Relaxed point defects in Sc6Sb5Te (C2/m)

Each is one defect in a periodic cell, named by the atoms that it adds and removes. Nearby atoms may have rearranged, and its site needn't be the most stable one. Unless it was free, the lattice is the bulk crystal's, which may come from another functional.

One interstitial O atom (OSb30Sc36Te6), relaxed in r2SCAN with the lattice free:
73
Lattice="0 -12.4874 0 8.4387 -18.731 6.7975 3.6234 -18.731 20.3961" pbc="T T T"
Sb 0.038 -8.213 0.067
Sb 0.038 -4.297 0.067
Sc 1.128 -14.574 1.636
Sc 1.128 -10.422 1.636
Sc 1.638 -6.255 1.829
Te 2.385 -12.498 3.41
Sb 2.233 -16.4 3.519
Sb 2.233 -8.597 3.519
Sc 3.575 -18.742 4.704
Sc 3.657 -14.559 5.178
Sc 3.657 -10.438 5.178
Sb 4.792 -20.756 6.743
Sb 1.253 -18.742 6.73
Sb 4.792 -16.728 6.743
Sb 4.848 -24.986 6.846
Sc 2.38 -20.861 8.442
Sc 6.065 -18.742 8.446
Sc 2.38 -16.623 8.442
Sc 5.992 -27.142 8.471
Sc 5.992 -22.83 8.471
Sc 2.445 -12.498 8.487
Sb 7.181 -29.163 10.209
Te 7.244 -24.986 10.167
Sb 3.596 -22.894 10.2
Sb 7.181 -20.808 10.209
Te 3.626 -18.742 10.159
Sb 3.596 -14.59 10.2
Sc 8.383 -31.229 11.91
Sc 4.765 -24.986 11.907
Sc 4.788 -20.854 11.934
Sc 4.788 -16.63 11.934
Sc 8.357 -27.105 11.968
Sc 8.357 -22.866 11.968
Sb 9.62 -33.271 13.606
Sb 9.62 -29.188 13.606
Sb 5.965 -27.047 13.621
Sb 5.965 -22.924 13.621
Sb 6.035 -18.742 13.577
Sc 7.3 -24.986 15.229
Sc 3.691 -18.742 15.217
Sc 7.203 -33.347 15.273
Sc 7.203 -29.112 15.273
Sc 3.544 -27.12 15.293
Sc 3.544 -22.852 15.293
Sb 8.438 -35.385 16.964
Te 8.432 -31.229 17.007
Sb 4.827 -29.178 16.987
Sb 8.438 -27.074 16.964
Te 4.807 -24.986 16.953
Sb 4.827 -20.794 16.987
Sc 9.664 -37.473 18.646
Sc 9.639 -33.356 18.733
Sc 9.639 -29.103 18.733
Sc 6.011 -27.162 18.672
Sc 6.011 -22.809 18.672
Sc 6.034 -31.229 18.772
Sb 7.216 -24.986 20.056
Sb 10.77 -39.52 20.43
Sb 10.77 -35.426 20.43
Sb 10.828 -31.229 20.396
Sb 7.248 -33.352 20.456
Sb 7.248 -29.106 20.456
Sc 8.454 -31.229 22.09
Sc 8.225 -39.244 22.216
Sc 8.225 -35.703 22.216
O 7.278 -37.473 22.948
Sb 9.592 -41.58 23.77
Sb 9.592 -33.366 23.77
Te 9.988 -37.473 23.959
Sc 10.79 -43.717 25.473
Sc 10.919 -39.704 25.587
Sc 10.919 -35.242 25.587
Sb 12.05 -37.473 27.163
